Relaxed surfaces of Ca2Ir3O8 (R-3m)

Miller indices refer to the conventional cell with roughly a = 6.3 Å, c = 15.0 Å. A slab's termination, or an adsorbate's site, needn't be the most stable one. Unless it was free, the lattice is the bulk crystal's, which may come from another functional.

A (0001) slab (6 Ca, 9 Ir and 24 O atoms, net moment 2.6 μB), relaxed in r2SCAN:
39
Lattice="6.2678 0 0 -3.1339 5.4281 0 0 0 29.3445" pbc="T T F"
Ca 0 0 7.996
O 1.749 1.01 8.682
O 4.519 1.01 8.682
O 3.134 3.409 8.682
O 0 3.619 8.7
Ir 3.134 0.005 9.67
Ir 1.571 2.712 9.67
Ir 4.697 2.712 9.67
O 3.134 1.809 10.584
O 0 1.991 10.695
O -1.41 4.433 10.695
O 1.41 4.433 10.695
Ca 0 0 11.9
Ca 0 3.619 12.473
O 0 1.618 13.651
O -1.732 4.619 13.651
O 1.732 4.619 13.651
O 3.134 1.809 13.75
Ir 1.567 0.905 14.672
Ir 4.701 0.905 14.672
Ir 3.134 3.619 14.672
O 0 0 15.594
O 3.134 0.191 15.694
O 1.732 2.619 15.694
O 4.536 2.619 15.694
Ca 0 3.619 16.872
Ca 3.134 1.809 17.444
O -1.41 2.805 18.65
O 1.41 2.805 18.65
O 0 5.247 18.65
O 0 0 18.76
Ir 0 1.805 19.675
Ir -1.571 4.526 19.675
Ir 1.571 4.526 19.675
O 0 3.619 20.644
O 1.385 0.8 20.663
O 4.883 0.8 20.663
O 3.134 3.829 20.663
Ca 3.134 1.809 21.349
